Relaxed structures from a DFT study of F on O's site in amorphous In-Ga oxide (In:Ga = 1:5)

They can include metastable forms and reference structures, such as a clean host or a free molecule. Learned potentials proposed many of the starting structures, and made any amorphous part.

A periodic cell (FGa60In12O107, charge +1), relaxed in r2SCAN:
180
Lattice="13.0556 0 0 0 13.0556 0 0 0 13.0556" pbc="T T T"
O 7.97 1.037 0.015
In 7.882 7.771 0.036
O 1.597 11.473 0.083
O 11.355 9.037 0.218
O 11.564 5.067 0.272
Ga 11.31 7.042 0.303
O 9.349 11.739 0.274
O 9.506 6.488 0.477
Ga 0.321 4.718 0.59
In 1.983 7.617 0.699
O 0.145 2.814 0.765
Ga 4.662 9.128 0.886
O 4.632 0.59 1.023
O 5.843 3.332 0.973
O 2.11 5.421 0.972
Ga 4.2 2.371 1.105
Ga 5.545 5.135 1.173
O 9.08 3.688 1.301
O 8.601 9.285 1.268
O 7.073 6.088 1.352
O 3.93 10.809 1.373
O 6.61 11.996 1.374
O 12.256 11.148 1.561
O 10.185 0.631 1.773
Ga 8.687 5.419 1.783
Ga 2.011 10.843 1.758
O 3.626 8.027 1.936
O 1.127 9.2 2
Ga 12.246 9.311 1.983
Ga 4.947 12.195 2.146
O 11.685 7.443 2.159
In 8.538 12.101 2.242
O 0.024 0.614 2.291
O 3.09 3.055 2.35
Ga 0.07 2.486 2.625
O 6.116 8.462 2.591
Ga 11.565 12.564 2.617
O 0.395 4.447 2.704
Ga 2.7 4.88 2.659
O 4.542 5.536 2.655
In 9.317 2.266 2.83
Ga 7.815 9.103 2.937
Ga 4.791 7.317 3.173
O 2.104 11.853 3.264
O 9.375 5.789 3.444
O 10.22 11.428 3.411
O 8.048 0.754 3.532
O 11.354 2.718 3.523
Ga 10.557 7.22 3.547
O 7.63 10.781 3.637
O 1.481 6.807 3.722
O 7.68 3.682 3.828
Ga 0.956 0.148 3.943
O 9.384 8.6 3.888
O 12.217 9.433 3.914
O 4.832 11.853 3.936
O 1.318 1.988 4.076
Ga 0.213 5.616 4.149
O 4.792 2.057 4.316
Ga 3.062 2.64 4.383
In 1.117 8.697 4.433
O 2.772 4.519 4.514
O 12.249 12.784 4.483
Ga 10.54 10.003 4.561
Ga 6.148 3.115 4.792
O 11.714 6.548 4.841
Ga 6.246 10.957 4.795
Ga 8.61 4.884 4.875
O 4.171 7.2 4.913
Ga 3.232 11.55 4.913
O 2.866 9.696 5.03
Ga 11.631 3.361 5.199
Ga 7.902 0.515 5.313
O 6.002 9.306 5.39
O 0.047 4.359 5.576
O 5.493 4.667 5.607
O 1.946 12.742 5.574
O 9.911 3.856 5.715
Ga 3.788 5.553 5.729
Ga 4.339 8.818 5.829
Ga 11.345 0.078 5.993
O 6.897 12.221 6
O 9.586 0.709 6.063
O 7.4 2.205 6.069
O 10.543 8.98 6.245
F 10.608 11.356 6.184
O 7.97 5.853 6.263
Ga 11.787 7.573 6.432
O 2.687 2.657 6.487
O 0.412 8.28 6.455
O 11.556 2.114 6.599
O 4.206 11.571 6.593
Ga 9.546 2.416 6.831
Ga 1.373 3.92 6.816
O 2.291 5.474 6.995
Ga 6.307 5.452 7.143
Ga 1.35 12.377 7.243
O 5.123 1.283 7.343
O 12.672 12.968 7.322
Ga 5.667 12.575 7.384
O 4.609 6.296 7.469
O 4.383 8.99 7.674
O 10.988 6.621 7.777
In 8.904 7.017 7.819
Ga 10.383 10.09 7.818
Ga 3.426 1.716 7.883
Ga 6.858 2.11 7.894
O 1.835 10.756 7.898
Ga 12.642 1.66 8.073
O 6.148 3.833 8.158
Ga 3.688 10.631 8.273
O 7.27 0.356 8.425
O 0.569 3.201 8.364
O 6.899 6.775 8.419
In 0.794 9.014 8.414
O 1.968 0.63 8.473
O 8.775 2.619 8.457
O 8.995 9.035 8.52
Ga 3.054 6.172 8.55
Ga 5.523 7.961 8.717
O 11.829 9.443 8.759
O 10.117 11.74 8.764
O 5.053 11.771 8.938
O 2.287 7.741 8.998
O 11.481 1.19 9.358
Ga 8.567 12.611 9.422
O 9.254 5.718 9.454
O 4.022 2.312 9.57
Ga 4.994 3.906 9.601
O 0.109 5.818 9.599
Ga 11.184 5.899 9.561
O 3.449 4.873 9.814
O 6.371 9.23 9.82
Ga 0.184 3.928 10.148
O 11.368 4.065 10.089
Ga 8.185 9.474 10.101
O 3.409 10.136 10.132
Ga 11.313 12.477 10.133
In 10.022 2.478 10.194
O 4.533 7.368 10.19
Ga 1.322 0.457 10.282
Ga 5.891 10.967 10.336
O 7.739 11.284 10.348
O 0.123 12.142 10.378
Ga 7.903 5.218 10.548
Ga 11.706 9.053 10.607
Ga 2.96 8.39 10.702
O 0.515 8.777 10.667
O 9.554 0.394 10.777
O 6.368 4.106 10.802
O 0.542 2.034 10.919
O 11.359 7.237 10.975
Ga 0.424 6.864 11.135
O 2.883 0.108 11.177
Ga 4.044 1.509 11.251
O 11.128 10.714 11.268
O 7.25 6.672 11.397
O 5.821 1.246 11.601
O 8.804 3.884 11.587
O 2.268 6.884 11.62
O 8.975 8.969 11.638
Ga 5.484 7.042 11.69
O 0.872 4.549 11.772
In 2.933 4.847 11.954
In 3.288 11.212 11.975
O 5.363 11.582 11.962
O 10.727 2.326 12.323
O 11.741 0.127 12.41
O 3.546 2.84 12.44
In 7.063 2.802 12.387
Ga 12.552 1.791 12.462
O 3.209 9.092 12.553
In 12.706 11.358 12.553
O 4.69 5.745 12.711
Ga 9.815 0.444 12.831
O 5.903 8.495 12.776
Ga 10.202 3.991 12.882
Ga 9.791 10.04 12.93
Ga 6.306 13.005 12.894
O 0.116 6.955 13.024

A periodic cell (FGa60In12O107, charge +1), relaxed in HSE06:
180
Lattice="13.0556 0 0 0 13.0556 0 0 0 13.0556" pbc="T T T"
In 7.864 7.761 0.069
O 1.591 11.484 0.056
O 11.565 5.072 0.254
Ga 11.317 7.049 0.337
O 11.351 9.036 0.253
O 9.363 11.722 0.297
O 9.518 6.514 0.515
Ga 0.314 4.709 0.596
In 1.976 7.603 0.714
O 0.126 2.812 0.77
Ga 4.574 9.151 0.777
O 5.839 3.307 0.938
O 4.629 0.577 1.017
O 2.1 5.421 0.986
Ga 4.199 2.354 1.081
Ga 5.549 5.109 1.136
O 9.134 3.69 1.344
O 7.097 6.011 1.263
O 8.598 9.266 1.291
O 3.917 10.809 1.363
O 6.611 12.01 1.372
O 12.284 11.149 1.57
Ga 1.996 10.857 1.735
O 10.175 0.625 1.77
Ga 8.703 5.417 1.792
O 3.679 8.013 1.896
O 1.145 9.201 1.956
Ga 12.275 9.31 1.991
Ga 4.944 12.179 2.135
O 11.706 7.445 2.185
In 8.536 12.091 2.25
O 0.01 0.622 2.294
O 3.109 3.039 2.338
Ga 0.059 2.489 2.632
Ga 2.749 4.854 2.634
O 4.561 5.522 2.621
Ga 11.562 12.563 2.613
O 0.362 4.446 2.701
O 6.263 8.288 2.684
In 9.335 2.253 2.84
Ga 7.864 9.076 2.986
Ga 4.831 7.296 3.155
O 2.099 11.853 3.248
O 10.229 11.421 3.407
O 8.075 0.75 3.541
O 11.347 2.71 3.543
O 9.35 5.819 3.461
Ga 10.573 7.212 3.563
O 7.625 10.771 3.628
O 1.464 6.834 3.743
O 7.682 3.683 3.847
Ga 0.953 0.145 3.93
O 9.445 8.616 3.911
O 12.265 9.458 3.92
O 4.825 11.837 3.922
O 1.33 1.981 4.055
Ga 0.226 5.614 4.143
O 4.788 2.071 4.339
Ga 3.059 2.64 4.383
O 2.781 4.524 4.489
In 1.115 8.692 4.486
O 12.245 12.799 4.477
Ga 10.588 10.017 4.57
Ga 6.149 3.125 4.798
Ga 6.249 10.966 4.788
Ga 8.601 4.894 4.886
O 11.723 6.544 4.856
O 4.172 7.2 4.889
Ga 3.226 11.544 4.905
O 2.861 9.693 5.039
Ga 11.62 3.376 5.207
Ga 7.907 0.523 5.319
O 5.994 9.337 5.418
O 0.053 4.35 5.566
O 5.492 4.675 5.607
O 1.933 12.725 5.557
O 9.903 3.865 5.721
Ga 3.789 5.559 5.714
Ga 4.341 8.808 5.818
Ga 11.345 0.091 5.986
O 6.884 12.239 5.988
O 9.588 0.721 6.068
O 7.399 2.205 6.075
F 10.616 11.373 6.184
O 7.971 5.852 6.284
O 10.58 9.007 6.256
Ga 11.779 7.567 6.448
O 2.676 2.655 6.486
O 0.405 8.263 6.481
O 11.54 2.133 6.602
O 4.189 11.593 6.592
Ga 9.54 2.425 6.835
Ga 1.367 3.917 6.82
O 2.301 5.457 6.987
Ga 6.299 5.461 7.143
Ga 1.349 12.391 7.233
O 12.68 13.003 7.305
O 5.125 1.283 7.369
Ga 5.659 12.577 7.378
O 4.603 6.3 7.45
O 4.369 8.988 7.665
O 10.965 6.627 7.789
Ga 10.392 10.081 7.833
Ga 3.426 1.725 7.881
Ga 6.861 2.109 7.896
In 8.886 7.007 7.852
O 1.824 10.764 7.879
Ga 12.617 1.679 8.07
O 6.151 3.836 8.155
Ga 3.68 10.632 8.253
O 7.275 0.355 8.426
O 0.56 3.203 8.366
O 6.878 6.798 8.405
In 0.805 9.023 8.411
O 1.978 0.63 8.467
O 8.78 2.611 8.465
Ga 3.062 6.171 8.533
O 9.012 9.022 8.546
Ga 5.518 7.988 8.722
O 11.848 9.453 8.761
O 10.118 11.729 8.77
O 5.059 11.75 8.923
O 2.272 7.722 8.989
O 11.47 1.19 9.352
Ga 8.572 12.609 9.419
O 9.244 5.724 9.481
O 4.012 2.338 9.563
Ga 5.006 3.916 9.599
O 0.094 5.811 9.624
Ga 11.177 5.909 9.573
O 3.478 4.901 9.817
O 6.377 9.246 9.82
O 11.355 4.065 10.081
Ga 8.19 9.474 10.119
O 3.36 10.138 10.106
Ga 11.31 12.476 10.13
In 10.026 2.474 10.198
Ga 0.166 3.93 10.159
O 4.529 7.404 10.196
Ga 1.305 0.475 10.266
Ga 5.904 10.98 10.329
O 7.744 11.288 10.346
O 0.111 12.165 10.377
Ga 7.913 5.218 10.592
Ga 11.731 9.063 10.6
Ga 2.928 8.389 10.684
O 0.535 8.77 10.654
O 9.567 0.383 10.772
O 6.385 4.093 10.795
O 0.52 2.039 10.917
O 11.366 7.259 10.962
Ga 0.416 6.871 11.143
O 2.865 0.132 11.157
Ga 4.03 1.525 11.236
O 11.155 10.706 11.277
O 7.246 6.681 11.404
O 5.796 1.239 11.598
O 8.8 3.879 11.619
O 2.263 6.887 11.634
Ga 5.479 7.037 11.685
O 8.944 8.978 11.671
O 0.878 4.535 11.781
In 2.924 4.852 11.942
In 3.249 11.235 11.912
O 5.332 11.576 11.947
O 10.724 2.325 12.312
O 11.734 0.132 12.426
O 3.534 2.844 12.431
In 7.055 2.779 12.363
Ga 12.542 1.792 12.464
O 3.161 9.117 12.521
In 12.692 11.377 12.568
O 4.687 5.724 12.683
Ga 9.805 0.424 12.831
O 5.885 8.477 12.794
Ga 10.21 3.976 12.899
Ga 6.281 13.001 12.891
O 7.959 1.021 13.028
O 0.114 6.958 13.025
Ga 9.778 10.011 12.972

A periodic cell (FGa60In12O107, charge -1), relaxed in r2SCAN:
180
Lattice="13.0556 0 0 0 13.0556 0 0 0 13.0556" pbc="T T T"
O 1.52 11.475 0.011
In 7.817 7.755 0.075
O 11.517 5.077 0.229
O 9.266 11.79 0.221
Ga 11.246 7.048 0.26
O 11.309 9.15 0.253
O 9.453 6.509 0.488
Ga 0.29 4.807 0.563
In 1.947 7.706 0.718
O 0.132 2.903 0.783
Ga 4.674 9.133 0.936
O 5.741 3.259 1.014
O 2.083 5.503 0.958
O 4.036 0.567 1.07
Ga 4.03 2.357 1.128
Ga 5.499 5.075 1.227
O 4.081 10.848 1.223
O 9.115 3.692 1.342
O 7.045 6.006 1.336
O 8.52 9.313 1.266
O 6.569 12.476 1.378
O 12.461 11.197 1.616
O 10.176 0.716 1.732
Ga 8.684 5.425 1.817
Ga 1.364 11.054 1.787
O 1.015 9.206 1.947
O 3.609 8.041 1.956
Ga 12.161 9.271 2.004
Ga 4.841 12.321 2.042
O 11.557 7.426 2.129
In 8.51 12.227 2.219
O 0.062 0.683 2.291
O 2.951 3.115 2.366
Ga 0.134 2.564 2.629
O 6.12 8.429 2.564
Ga 11.569 12.653 2.579
O 0.455 4.573 2.735
Ga 2.6 4.923 2.667
O 4.487 5.542 2.674
In 9.418 2.336 2.925
Ga 7.775 9.17 2.967
O 10.231 11.393 3.147
Ga 4.765 7.322 3.183
O 1.945 11.857 3.296
O 11.444 2.829 3.484
O 9.31 5.866 3.486
O 7.52 10.896 3.511
O 8.172 0.819 3.601
Ga 10.493 7.337 3.6
O 7.617 3.734 3.806
O 1.402 7.004 3.84
O 9.318 8.723 3.943
O 12.06 9.35 3.9
O 4.749 11.937 3.851
Ga 0.872 0.217 4.038
O 1.246 2.069 4.148
Ga 0.192 5.744 4.191
O 4.714 2.133 4.28
Ga 2.996 2.72 4.441
O 12.122 12.906 4.438
O 2.739 4.61 4.538
In 0.989 8.873 4.644
Ga 10.507 10.181 4.629
Ga 6.172 11.082 4.718
Ga 6.107 3.13 4.784
Ga 8.62 4.839 4.891
O 11.621 6.561 4.862
Ga 3.183 11.592 4.855
O 4.24 7.231 4.952
O 2.881 9.73 5.021
Ga 11.711 3.369 5.202
O 6.01 9.404 5.292
Ga 7.982 0.563 5.379
O 9.885 3.664 5.579
O 0.052 4.479 5.606
O 1.99 12.858 5.6
O 5.452 4.672 5.654
Ga 3.771 5.605 5.758
Ga 4.367 8.899 5.796
F 0.381 10.672 5.873
Ga 11.14 12.346 5.93
O 7.302 2.201 6.028
O 6.868 12.288 5.952
O 9.667 0.603 6.151
O 7.996 5.772 6.311
O 10.524 8.938 6.281
O 2.633 2.732 6.503
Ga 11.748 7.513 6.487
O 4.206 11.553 6.526
O 0.415 8.066 6.586
O 11.704 2.335 6.721
Ga 9.836 2.299 6.907
Ga 1.331 4.011 6.886
Ga 1.117 12.065 7.011
O 2.314 5.531 7.054
Ga 6.308 5.419 7.168
O 12.516 12.818 7.217
O 5.018 1.306 7.348
Ga 5.613 12.628 7.314
O 4.63 6.33 7.532
O 4.416 9.013 7.65
Ga 6.892 2.134 7.848
O 10.963 6.55 7.828
Ga 10.351 10.031 7.782
Ga 3.285 1.678 7.87
In 8.902 6.967 7.861
Ga 12.827 1.52 7.966
O 1.864 10.789 8.104
O 6.146 3.81 8.196
Ga 3.712 10.654 8.258
O 7.244 0.396 8.398
O 1.683 0.681 8.384
O 8.852 2.588 8.413
O 0.617 3.227 8.424
O 6.913 6.732 8.434
In 0.779 9.007 8.436
Ga 3.07 6.213 8.616
O 9.026 8.974 8.589
O 10.057 11.72 8.6
Ga 5.508 7.904 8.684
O 11.809 9.442 8.747
O 5.068 11.804 8.871
O 2.326 7.812 9.063
O 11.588 1.182 9.27
Ga 8.524 12.588 9.361
O 9.238 5.663 9.497
O 3.92 2.261 9.584
Ga 4.94 3.825 9.606
O 0.066 5.864 9.635
Ga 11.158 5.879 9.626
O 3.436 4.86 9.829
O 6.377 9.169 9.772
Ga 11.292 12.453 9.911
Ga 0.188 3.91 10.148
Ga 8.157 9.482 10.113
Ga 1.269 0.406 10.249
In 10.093 2.426 10.153
O 11.373 4.059 10.155
O 4.546 7.324 10.198
O 3.683 10.162 10.212
Ga 5.747 10.851 10.271
O 7.664 11.283 10.276
O 0.039 12.105 10.35
Ga 7.883 5.167 10.581
Ga 11.617 9.035 10.572
O 9.656 0.313 10.657
O 0.429 8.803 10.692
O 6.32 4.076 10.809
Ga 3.056 8.431 10.752
O 0.57 1.987 10.983
O 11.261 7.25 11.035
O 2.862 0.021 11.098
Ga 0.434 6.906 11.145
O 11.022 10.703 11.185
Ga 3.937 1.482 11.297
O 7.246 6.63 11.418
O 8.771 3.837 11.616
O 2.264 6.914 11.621
O 5.712 1.257 11.701
Ga 5.48 6.969 11.706
O 8.891 8.983 11.678
O 0.857 4.563 11.762
O 5.489 11.566 11.927
In 2.908 4.87 11.966
In 3.381 11.257 12.191
O 10.764 2.296 12.285
In 6.982 2.812 12.415
O 3.453 2.856 12.437
In 12.646 11.285 12.412
Ga 12.606 1.77 12.527
O 11.802 0.108 12.587
O 3.182 9.097 12.56
O 4.688 5.683 12.73
Ga 6.548 12.926 12.655
Ga 9.9 0.464 12.798
O 8.063 1.05 12.765
O 5.851 8.448 12.768
Ga 10.187 3.941 12.875
O 0.07 6.971 13.024
Ga 9.691 10.063 12.959

A periodic cell (FGa60In12O107, charge -1), relaxed in HSE06:
180
Lattice="13.0556 0 0 0 13.0556 0 0 0 13.0556" pbc="T T T"
In 7.838 7.743 0.093
O 9.297 11.771 0.222
O 11.509 5.053 0.259
Ga 11.253 7 0.417
O 11.211 8.984 0.423
Ga 0.298 4.821 0.556
O 9.449 6.489 0.586
In 1.957 7.701 0.691
O 0.152 2.913 0.778
Ga 4.686 9.128 0.939
O 5.74 3.26 0.984
O 2.094 5.502 0.951
O 4.044 0.568 1.073
Ga 4.034 2.353 1.107
Ga 5.486 5.073 1.213
O 4.122 10.85 1.188
O 8.481 9.329 1.255
O 9.1 3.682 1.373
O 7.026 5.999 1.358
O 6.584 12.506 1.367
O 12.446 11.177 1.578
O 10.163 0.708 1.718
Ga 1.331 11.04 1.765
Ga 8.639 5.398 1.877
O 3.608 8.039 1.94
O 1.011 9.194 1.882
Ga 12.18 9.223 2.033
Ga 4.853 12.319 2.028
In 8.52 12.208 2.206
O 0.041 0.681 2.284
O 11.654 7.304 2.264
O 2.976 3.114 2.355
Ga 0.131 2.562 2.616
O 6.112 8.436 2.586
Ga 11.566 12.636 2.562
O 0.466 4.585 2.725
Ga 2.602 4.908 2.653
O 4.478 5.547 2.657
In 9.432 2.31 2.916
Ga 7.775 9.178 2.957
O 10.233 11.399 3.146
Ga 4.758 7.321 3.171
O 1.927 11.84 3.272
O 11.437 2.849 3.46
O 9.276 5.859 3.535
O 7.513 10.902 3.501
O 8.211 0.806 3.611
Ga 10.468 7.309 3.638
O 7.616 3.732 3.833
O 4.739 11.924 3.835
O 1.39 7.031 3.893
O 9.335 8.732 3.928
O 12.094 9.377 3.907
Ga 0.867 0.208 4.012
O 1.262 2.055 4.108
Ga 0.154 5.783 4.146
O 4.714 2.137 4.293
Ga 2.999 2.72 4.419
O 12.126 12.905 4.43
O 2.754 4.607 4.522
Ga 10.524 10.189 4.626
In 0.979 8.866 4.713
Ga 6.172 11.096 4.71
Ga 6.101 3.134 4.796
Ga 3.173 11.586 4.842
Ga 8.613 4.815 4.935
O 11.601 6.56 4.906
O 4.248 7.24 4.943
O 2.866 9.731 5.041
Ga 11.711 3.4 5.17
O 6.002 9.432 5.304
Ga 7.992 0.575 5.387
O 9.901 3.667 5.611
O 0.058 4.496 5.561
O 1.957 12.829 5.585
O 5.45 4.677 5.665
Ga 3.779 5.613 5.736
Ga 4.369 8.905 5.794
F 0.35 10.658 5.91
O 6.855 12.31 5.941
Ga 11.142 12.352 5.917
O 7.288 2.197 6.028
O 9.669 0.605 6.173
O 7.991 5.761 6.345
O 10.54 8.956 6.295
O 2.615 2.726 6.483
Ga 11.736 7.516 6.512
O 4.184 11.571 6.522
O 11.755 2.309 6.634
O 0.397 8.069 6.636
Ga 1.338 4.036 6.835
Ga 9.9 2.287 6.928
O 2.341 5.532 7.035
Ga 1.098 12.05 7.006
Ga 6.299 5.42 7.184
Ga 5.597 12.636 7.299
O 12.503 12.811 7.258
O 5.013 1.309 7.367
O 4.636 6.346 7.534
O 4.42 9.022 7.646
Ga 6.918 2.14 7.848
O 10.936 6.562 7.843
Ga 10.361 10.002 7.814
Ga 12.88 1.569 7.907
Ga 3.286 1.703 7.859
In 8.882 6.95 7.897
O 1.855 10.797 8.116
O 6.147 3.803 8.198
Ga 3.707 10.655 8.25
O 7.255 0.406 8.408
O 1.671 0.716 8.374
O 8.873 2.596 8.403
O 0.626 3.268 8.383
O 6.9 6.734 8.452
In 0.786 9.006 8.467
Ga 3.075 6.211 8.603
O 9.023 8.962 8.602
O 10.063 11.711 8.595
Ga 5.497 7.91 8.691
O 11.822 9.467 8.793
O 5.078 11.791 8.849
O 11.554 1.321 9.148
O 2.346 7.812 9.05
Ga 8.527 12.589 9.367
O 9.228 5.645 9.512
O 3.904 2.274 9.582
Ga 4.945 3.821 9.607
O 0.085 5.855 9.619
Ga 11.162 5.885 9.621
Ga 11.317 12.618 9.704
O 3.458 4.875 9.827
O 6.378 9.177 9.766
Ga 0.187 3.933 10.117
O 11.377 4.077 10.14
Ga 8.154 9.472 10.126
Ga 1.261 0.436 10.23
In 10.072 2.483 10.162
O 4.553 7.341 10.216
O 3.674 10.167 10.207
Ga 5.753 10.856 10.253
O 7.676 11.279 10.269
O 13.014 12.182 10.312
O 9.718 0.331 10.598
Ga 7.877 5.165 10.599
Ga 11.656 8.998 10.601
Ga 3.047 8.426 10.747
O 0.465 8.772 10.688
O 6.331 4.052 10.8
O 0.533 2.002 10.949
O 11.299 7.222 10.998
O 2.832 0.028 11.091
Ga 0.414 6.874 11.156
Ga 3.92 1.482 11.289
O 11.06 10.55 11.386
O 7.244 6.608 11.457
O 8.76 3.84 11.64
O 2.251 6.909 11.624
O 5.687 1.257 11.709
O 0.857 4.56 11.748
Ga 5.482 6.975 11.719
O 8.871 8.963 11.688
O 5.482 11.579 11.898
In 2.903 4.874 11.955
In 3.386 11.242 12.177
O 10.751 2.32 12.274
In 6.971 2.793 12.398
O 3.44 2.856 12.426
In 12.66 11.382 12.387
Ga 12.593 1.822 12.512
O 3.192 9.091 12.547
O 11.813 0.163 12.619
Ga 6.541 12.922 12.64
O 8.069 1.029 12.677
O 4.686 5.669 12.711
Ga 9.907 0.447 12.791
O 5.865 8.427 12.794
Ga 10.162 3.943 12.911
Ga 9.738 10.034 12.944
O 0.065 6.928 13.044
O 1.527 11.475 13.047

A periodic cell (Ga60In12O108), relaxed in r2SCAN:
180
Lattice="13.0556 0 0 0 13.0556 0 0 0 13.0556" pbc="T T T"
In 7.851 7.739 0.043
O 11.371 9.3 0.247
O 9.234 11.782 0.227
O 11.623 5.073 0.259
Ga 11.312 7.024 0.252
O 9.521 6.485 0.412
Ga 0.357 4.641 0.623
In 1.963 7.693 0.697
O 0.143 2.768 0.808
Ga 4.669 9.139 0.921
O 5.791 3.305 1.021
O 2.061 5.516 0.99
O 4.064 0.613 1.118
Ga 4.082 2.405 1.154
Ga 5.537 5.119 1.216
O 4.032 10.853 1.223
O 9.186 3.697 1.323
O 7.104 6.025 1.312
O 8.56 9.263 1.277
O 6.549 12.409 1.399
O 12.528 11.191 1.688
O 10.192 0.685 1.751
Ga 8.745 5.428 1.762
Ga 1.421 11.038 1.793
O 3.605 8.064 1.975
Ga 12.178 9.306 2.007
O 11.561 7.483 2.096
O 1.058 9.172 2.083
Ga 4.81 12.316 2.056
In 8.494 12.236 2.218
O 0.062 0.627 2.352
O 3.019 3.198 2.386
O 6.125 8.439 2.561
Ga 11.577 12.628 2.589
Ga 0.125 2.493 2.672
O 0.407 4.441 2.712
Ga 2.665 5.03 2.717
O 4.541 5.584 2.68
In 9.413 2.324 2.903
Ga 7.778 9.149 2.947
O 10.235 11.389 3.127
Ga 4.78 7.358 3.204
O 2.004 11.848 3.295
O 9.351 5.859 3.44
O 7.583 10.865 3.549
O 8.175 0.804 3.61
O 11.438 2.726 3.556
Ga 10.55 7.289 3.598
O 1.505 6.762 3.674
O 7.653 3.708 3.781
O 9.346 8.674 3.899
O 12.1 9.332 3.935
O 4.753 11.894 3.861
Ga 0.899 0.166 4.051
O 1.324 2.001 4.141
Ga 0.23 5.588 4.162
O 4.776 2.109 4.293
Ga 3.057 2.71 4.372
In 1.104 8.671 4.377
Ga 10.46 10.109 4.443
O 12.159 12.784 4.497
O 2.785 4.576 4.575
Ga 6.189 11.054 4.71
Ga 6.152 3.133 4.79
Ga 8.61 4.872 4.841
O 11.732 6.486 4.788
Ga 3.195 11.541 4.878
O 4.184 7.223 4.953
O 2.816 9.692 5.055
Ga 11.679 3.369 5.243
O 5.964 9.38 5.266
Ga 7.968 0.55 5.383
O 9.881 3.743 5.582
O 0.097 4.381 5.613
O 5.514 4.68 5.645
O 1.919 12.717 5.612
Ga 3.821 5.574 5.794
Ga 4.34 8.871 5.821
O 6.875 12.265 5.947
O 7.383 2.221 6.059
O 10.513 11.001 6.056
Ga 11.224 12.714 6.062
O 9.652 0.681 6.162
O 8.028 5.785 6.271
O 0.378 8.226 6.395
O 10.256 8.426 6.41
O 2.686 2.689 6.546
Ga 11.796 7.396 6.466
O 4.205 11.563 6.546
O 11.585 2.325 6.758
Ga 9.681 2.418 6.894
Ga 1.394 3.963 6.902
O 2.323 5.516 7.068
Ga 6.377 5.452 7.166
Ga 1.326 12.352 7.28
Ga 5.65 12.61 7.333
O 12.637 12.943 7.289
O 5.101 1.312 7.352
O 4.662 6.307 7.523
Ga 10.312 9.99 7.634
In 9.046 7.048 7.729
O 4.44 9.012 7.663
O 11.127 6.315 7.781
Ga 3.409 1.728 7.933
Ga 6.882 2.132 7.88
O 1.86 10.749 7.947
Ga 12.692 1.654 8.064
O 6.166 3.838 8.195
O 6.996 6.83 8.342
In 0.794 8.986 8.343
Ga 3.716 10.638 8.272
O 7.278 0.374 8.383
O 1.913 0.633 8.492
O 8.806 2.622 8.467
O 0.628 3.2 8.451
Ga 3.112 6.205 8.619
O 11.824 9.442 8.572
O 10.096 11.759 8.597
Ga 5.579 7.937 8.684
O 9.088 9.011 8.663
O 5.062 11.808 8.887
O 2.329 7.8 9.007
O 11.55 1.174 9.36
O 9.267 5.709 9.431
Ga 8.576 12.586 9.351
O 4.025 2.278 9.631
Ga 5.006 3.868 9.639
Ga 11.195 5.831 9.593
O 0.129 5.801 9.689
O 3.474 4.863 9.843
O 6.387 9.209 9.807
Ga 11.295 12.405 9.948
Ga 8.183 9.506 10.139
In 10.058 2.425 10.198
Ga 0.211 3.906 10.221
O 11.39 4.033 10.207
O 4.563 7.343 10.168
O 3.592 10.175 10.189
Ga 1.314 0.389 10.322
Ga 5.816 10.914 10.281
O 7.697 11.312 10.306
O 0.082 12.099 10.338
Ga 11.59 9.048 10.392
Ga 7.951 5.204 10.551
O 0.418 8.845 10.564
O 9.627 0.325 10.714
Ga 3.046 8.429 10.709
O 6.394 4.099 10.824
O 11.299 7.272 10.936
O 0.578 1.964 10.993
Ga 0.416 6.985 11.101
O 11.03 10.7 11.075
O 2.892 0.05 11.199
Ga 3.986 1.502 11.348
O 7.254 6.653 11.38
O 8.837 3.867 11.612
O 2.253 6.92 11.582
O 5.761 1.273 11.733
Ga 5.491 7.01 11.69
O 8.917 8.989 11.699
O 0.906 4.486 11.842
O 5.483 11.581 11.937
In 2.929 4.897 11.969
In 3.376 11.232 12.167
O 10.787 2.267 12.318
In 7.039 2.836 12.432
In 12.618 11.171 12.408
Ga 12.603 1.686 12.522
O 3.506 2.892 12.464
O 3.216 9.065 12.546
O 11.796 0.025 12.587
O 4.693 5.739 12.74
Ga 6.552 12.934 12.696
Ga 9.893 0.443 12.793
O 5.88 8.463 12.781
O 8.069 1.065 12.875
Ga 10.274 3.951 12.861
O 0.075 7.16 12.953
Ga 9.683 10.063 12.987
O 1.5 11.354 13.05
